Relaxed structures: P-43m Cu3NbSe4(100) on F-43m CdS(100)

2 cells of Cu3NbSe4(100) on 4 of CdS(100), with [01-1] along [01-1]; the film is strained by +4.3% and +4.3% in the plane and −1.8% along its normal. The learned potential PET-MAD placed the film on the substrate, for up to three pairs of terminations. DFT then relaxed up to 6 Å on each side of the interface, with the rest of the substrate held and the rest of the film rigid, and the same atoms of each slab alone.

The interface (32 Cd, 24 Cu, 8 Nb, 32 S and 32 Se atoms), relaxed in r2SCAN+rVV10:
128
Lattice="0 8.2902 0 -8.2902 0 0 0 0 57.6" pbc="T T F"
Cd -4.143 4.137 6.901
Cd -8.288 8.282 6.901
S -6.468 4.144 7.105
S -1.817 4.143 7.102
S -5.963 8.288 7.102
S -2.323 8.289 7.105
Cd -6.217 2.069 8.592
Cd -2.072 2.071 8.595
Cd -6.217 6.216 8.595
Cd -2.072 6.214 8.592
S -4.145 2.085 10.077
S 0.001 2.061 10.077
S -4.144 6.206 10.077
S 0 6.23 10.077
Cd -4.145 0 11.527
Cd 0 0 11.527
Cd -4.145 4.145 11.527
Cd 0 4.145 11.527
S -6.218 0 12.993
S -2.072 0 12.993
S -6.218 4.145 12.993
S -2.072 4.145 12.993
Cd -6.218 2.072 14.458
Cd -2.072 2.072 14.458
Cd -6.218 6.218 14.458
Cd -2.072 6.218 14.458
S -4.145 2.072 15.924
S 0 2.072 15.924
S -4.145 6.218 15.924
S 0 6.218 15.924
Cd -4.145 0 17.389
Cd 0 0 17.389
Cd -4.145 4.145 17.389
Cd 0 4.145 17.389
S -6.218 0 18.855
S -2.072 0 18.855
S -6.218 4.145 18.855
S -2.072 4.145 18.855
Cd -6.218 2.072 20.32
Cd -2.072 2.072 20.32
Cd -6.218 6.218 20.32
Cd -2.072 6.218 20.32
S -4.145 2.072 21.786
S 0 2.072 21.786
S -4.145 6.218 21.786
S 0 6.218 21.786
Cd -4.145 0 23.251
Cd 0 0 23.251
Cd -4.145 4.145 23.251
Cd 0 4.145 23.251
S -6.227 4.144 24.7
S -2.063 4.144 24.7
S -6.205 8.289 24.712
S -2.085 8.289 24.712
Cd -6.145 2.082 26.163
Cd -2.147 2.082 26.164
Cd -6.145 6.205 26.164
Cd -2.147 6.205 26.163
S -0.001 1.877 27.568
S -0.001 6.41 27.568
S -4.146 2.328 27.702
S -4.146 5.963 27.704
Cd -4.147 0 28.16
Cd -0.001 4.144 28.462
Cu -0.002 8.288 28.874
Se -6.265 8.287 30.339
Se -2.029 8.287 30.339
Se -6.261 4.142 30.394
Se -2.032 4.141 30.394
Nb -4.147 4.141 31.586
Cu -6.24 2.086 31.713
Cu -2.053 2.085 31.713
Cu -6.24 6.198 31.714
Cu -2.053 6.197 31.713
Nb -0.002 8.287 31.69
Se -4.147 2.136 33.016
Se -4.146 6.147 33.016
Se -0.002 2.014 33.081
Se -0.002 6.269 33.082
Cu -4.147 4.142 34.389
Cu -0.002 8.287 34.439
Se -2.033 0.003 35.81
Se -6.178 4.148 35.81
Se -2.114 4.136 35.808
Se -6.259 8.281 35.808
Cu -6.217 2.069 37.175
Cu -2.071 2.071 37.187
Nb -4.145 4.142 37.179
Cu -6.216 6.216 37.187
Cu -2.072 6.214 37.175
Nb 0 8.287 37.179
Se -8.287 2.028 38.552
Se -4.149 2.112 38.553
Se -4.142 6.173 38.552
Se -0.004 6.257 38.553
Cu -4.146 4.143 39.942
Cu -0.001 8.288 39.942
Se -2.033 0.003 41.334
Se -6.178 4.148 41.334
Se -2.114 4.136 41.331
Se -6.259 8.281 41.331
Cu -6.217 2.069 42.699
Cu -2.071 2.071 42.71
Nb -4.145 4.142 42.703
Cu -6.216 6.216 42.71
Cu -2.072 6.214 42.699
Nb 0 8.287 42.703
Se -8.287 2.028 44.076
Se -4.149 2.112 44.077
Se -4.142 6.173 44.076
Se -0.004 6.257 44.077
Cu -4.146 4.143 45.465
Cu -0.001 8.288 45.465
Se -6.17 4.145 46.821
Se -2.117 4.143 46.818
Se -2.006 -0.001 46.884
Se -6.281 8.288 46.883
Cu -6.273 2.097 48.201
Cu -2.018 2.096 48.204
Nb -4.143 4.144 48.167
Cu -6.269 6.19 48.206
Cu -2.014 6.192 48.201
Nb -8.288 8.289 48.315
Se -4.142 2.095 49.576
Se 0 2.078 49.567
Se -8.288 6.209 49.571
Se -4.144 6.193 49.573
Cu -4.14 4.145 50.722

The strained slab of P-43m Cu3NbSe4(100) alone (24 Cu, 8 Nb and 32 Se atoms), relaxed in r2SCAN+rVV10:
64
Lattice="0 8.2902 0 -8.2902 0 0 0 0 34.56" pbc="T T F"
Cu -0.004 8.281 6.5
Se -6.228 4.139 7.647
Se -2.071 4.138 7.647
Se -6.252 8.283 7.64
Se -2.046 8.283 7.641
Nb -4.149 4.139 8.902
Cu -6.257 2.123 9.021
Cu -2.041 2.122 9.021
Cu -6.256 6.155 9.021
Cu -2.041 6.154 9.02
Nb -0.004 8.284 9.059
Se -4.15 2.124 10.33
Se -4.148 6.153 10.329
Se -0.003 2.026 10.41
Se -0.004 6.252 10.41
Cu -4.148 4.139 11.717
Cu -0.003 8.284 11.776
Se -2.034 0.001 13.14
Se -6.179 4.146 13.14
Se -2.115 4.135 13.137
Se -6.26 8.28 13.137
Cu -6.218 2.068 14.505
Cu -2.072 2.07 14.517
Nb -4.146 4.141 14.509
Cu -6.217 6.215 14.517
Cu -2.073 6.213 14.505
Nb -0.001 8.286 14.509
Se -8.288 2.027 15.882
Se -4.15 2.111 15.883
Se -4.143 6.172 15.882
Se -0.005 6.256 15.883
Cu -4.147 4.142 17.272
Cu -0.002 8.287 17.272
Se -2.034 0.001 18.663
Se -6.179 4.146 18.663
Se -2.115 4.135 18.661
Se -6.26 8.28 18.661
Cu -6.218 2.068 20.029
Cu -2.072 2.07 20.04
Nb -4.146 4.141 20.033
Cu -6.217 6.215 20.04
Cu -2.073 6.213 20.029
Nb -0.001 8.286 20.033
Se -8.288 2.027 21.406
Se -4.15 2.111 21.407
Se -4.143 6.172 21.406
Se -0.005 6.256 21.407
Cu -4.147 4.142 22.795
Cu -0.002 8.287 22.795
Se -2.118 4.142 24.148
Se -6.171 4.144 24.151
Se -6.282 8.287 24.213
Se -2.007 8.288 24.214
Cu -6.274 2.096 25.531
Cu -2.019 2.095 25.534
Nb -4.144 4.143 25.497
Cu -6.27 6.189 25.536
Cu -2.014 6.191 25.531
Nb -8.289 8.288 25.645
Se -4.143 2.094 26.906
Se -0.001 2.077 26.897
Se -8.289 6.207 26.901
Se -4.145 6.192 26.903
Cu -4.141 4.144 28.052

The interface (32 Cd, 24 Cu, 8 Nb, 32 S and 32 Se atoms), relaxed in r2SCAN+rVV10:
128
Lattice="0 8.2902 0 -8.2902 0 0 0 0 60.48" pbc="T T F"
S -6.318 4.136 6.995
S -2.173 8.281 6.995
Cd -2.044 1.603 8.742
Cd -6.189 5.748 8.742
Cd -6.193 2.537 8.754
Cd -2.048 6.682 8.754
S -8.282 2.068 10.157
S -4.129 2.076 10.153
S -8.274 6.221 10.153
S -4.137 6.213 10.157
Cd -4.167 0.001 11.625
Cd -4.126 4.144 11.631
Cd -0.021 4.146 11.625
Cd -8.271 8.289 11.631
S -6.218 0 13.083
S -2.072 0 13.083
S -6.218 4.145 13.083
S -2.072 4.145 13.083
Cd -6.218 2.072 14.549
Cd -2.072 2.072 14.549
Cd -6.218 6.218 14.549
Cd -2.072 6.218 14.549
S -4.145 2.072 16.014
S 0 2.072 16.014
S -4.145 6.218 16.014
S 0 6.218 16.014
Cd -4.145 0 17.48
Cd 0 0 17.48
Cd -4.145 4.145 17.48
Cd 0 4.145 17.48
S -6.218 0 18.945
S -2.072 0 18.945
S -6.218 4.145 18.945
S -2.072 4.145 18.945
Cd -6.218 2.072 20.411
Cd -2.072 2.072 20.411
Cd -6.218 6.218 20.411
Cd -2.072 6.218 20.411
S -4.145 2.072 21.876
S 0 2.072 21.876
S -4.145 6.218 21.876
S 0 6.218 21.876
Cd -4.145 0 23.342
Cd 0 0 23.342
Cd -4.145 4.145 23.342
Cd 0 4.145 23.342
S -6.218 0 24.807
S -2.072 0 24.807
S -6.218 4.145 24.807
S -2.072 4.145 24.807
Cd -6.217 2.1 26.29
Cd -2.071 2.071 26.25
Cd -6.221 6.207 26.251
Cd -2.071 6.232 26.286
S -8.276 6.068 27.726
S -4.162 6.095 27.725
S -4.12 2.04 27.754
S -0.022 2.015 27.754
Cd -7.92 8.099 29.07
Cd -4.519 8.132 29.067
Cd -0.46 3.943 29.276
Cd -3.683 3.983 29.267
S -6.226 0.517 30.633
S -2.064 4.776 30.816
Cu -6.218 7.09 31.969
Se -8.276 2.12 33.055
Se -4.159 2.119 33.053
Se -8.229 6.327 33.083
Se -4.207 6.326 33.08
Nb -2.073 2.129 34.308
Cu -8.256 4.146 34.425
Cu -4.181 4.144 34.424
Cu -8.242 0.113 34.464
Cu -4.193 0.111 34.461
Nb -6.218 6.247 34.484
Se -2.074 4.143 35.729
Se -2.073 0.133 35.753
Se -6.218 4.194 35.813
Se -6.216 8.269 35.867
Cu -2.073 2.138 37.132
Cu -6.218 6.218 37.201
Se -4.103 2.114 38.561
Se -0.039 2.102 38.558
Se -4.184 6.247 38.558
Se -8.248 6.259 38.561
Cu -8.287 0.037 39.937
Cu -4.142 0.035 39.926
Nb -2.07 2.108 39.93
Cu -8.287 4.18 39.926
Cu -4.141 4.182 39.937
Nb -6.215 6.253 39.93
Se -2.074 0.078 41.304
Se -2.067 4.139 41.303
Se -6.219 4.223 41.304
Se -6.212 8.284 41.303
Cu -2.071 2.109 42.693
Cu -6.216 6.254 42.693
Se -4.103 2.114 44.084
Se -0.039 2.102 44.082
Se -4.184 6.247 44.082
Se -8.248 6.259 44.084
Cu -4.142 0.035 45.45
Cu -8.287 4.18 45.45
Cu -8.287 0.037 45.461
Nb -2.07 2.108 45.454
Cu -4.141 4.182 45.461
Nb -6.215 6.253 45.454
Se -2.074 0.078 46.827
Se -2.067 4.139 46.827
Se -6.219 4.223 46.827
Se -6.212 8.284 46.827
Cu -2.071 2.109 48.216
Cu -6.216 6.254 48.216
Se -4.096 2.111 49.571
Se -0.042 2.109 49.569
Se -8.222 6.255 49.635
Se -4.206 6.254 49.633
Nb -2.068 2.11 50.918
Cu -8.233 0.062 50.955
Cu -4.198 0.063 50.951
Cu -8.229 4.158 50.952
Cu -4.194 4.156 50.957
Nb -6.213 6.255 51.066
Se -6.215 0.044 52.318
Se -2.067 0.061 52.327
Se -6.213 4.175 52.322
Se -2.069 4.159 52.324
Cu -2.065 2.111 53.473
